Relaxed structures: Fm-3m Ac(110) on Fm-3m SrF2(110)

1 cell of Ac(110) on 1 of SrF2(110), with [1-10] along [1-10]; the film is strained by +2.1% and +2.1% in the plane and −1.1% along its normal. The learned potential PET-MAD placed the film on the substrate, for up to three pairs of terminations. DFT then relaxed up to 6 Å on each side of the interface, with the rest of the substrate held and the rest of the film rigid, and the same atoms of each slab alone.

The interface (6 Ac, 18 F and 9 Sr atoms), relaxed in r2SCAN+rVV10:
33
Lattice="4.0827 0 0 0 5.7739 0 0 0 40.96" pbc="T T F"
F 2.042 1.354 6.513
F 2.042 4.419 6.506
Sr 0 0 6.641
Sr 2.04 2.887 8.465
F 0.001 1.447 8.553
F 0.001 4.326 8.551
Sr 4.082 0 10.59
F 2.042 1.446 10.556
F 2.042 4.326 10.554
F 0 1.444 12.611
Sr 2.041 2.887 12.611
F 0 4.33 12.611
Sr 0 0 14.652
F 2.041 1.444 14.652
F 2.041 4.33 14.652
F 0 1.444 16.694
Sr 2.041 2.887 16.694
F 0 4.33 16.694
Sr 4.079 0 18.732
F 2.037 1.442 18.732
F 2.037 4.331 18.732
F 4.075 1.438 20.774
Sr 2.034 2.887 20.765
F 4.075 4.336 20.774
Sr 4.074 0 22.818
F 2.032 1.47 22.816
F 2.032 4.303 22.816
Ac 2.026 2.886 25.03
Ac 3.943 5.773 27.193
Ac 1.788 2.885 29.135
Ac 3.778 5.77 31.209
Ac 1.732 2.889 33.153
Ac 3.784 0.005 34.943

The slab of Fm-3m SrF2(110) alone (18 F and 9 Sr atoms), relaxed in r2SCAN+rVV10:
27
Lattice="4.0827 0 0 0 5.7739 0 0 0 30.24" pbc="T T F"
F 2.042 1.354 6.984
F 2.042 4.419 6.977
Sr 0 0 7.112
Sr 2.04 2.887 8.936
F 0.001 1.447 9.024
F 0.001 4.326 9.022
F 2.042 1.446 11.027
F 2.042 4.326 11.025
Sr 4.082 0 11.061
F 0 1.444 13.082
Sr 2.041 2.887 13.082
F 0 4.33 13.082
Sr 0 0 15.123
F 2.041 1.444 15.123
F 2.041 4.33 15.123
F 0 1.444 17.165
Sr 2.041 2.887 17.165
F 0 4.33 17.165
Sr 0.001 0 19.187
F 2.042 1.445 19.216
F 2.042 4.326 19.218
F 0.001 1.447 21.224
F 0.001 4.325 21.224
Sr 2.041 2.887 21.313
Sr 4.082 5.772 23.135
F 2.042 1.351 23.26
F 2.042 4.416 23.263

The strained slab of Fm-3m Ac(110) alone (6 Ac atoms), relaxed in r2SCAN+rVV10:
6
Lattice="4.0827 0 0 0 5.7739 0 0 0 22.4" pbc="T T F"
Ac 0.885 2.877 6.224
Ac 2.928 5.762 8.215
Ac 0.899 2.873 10.085
Ac 2.947 5.757 12.149
Ac 0.9 2.876 14.093
Ac 2.952 5.766 15.883
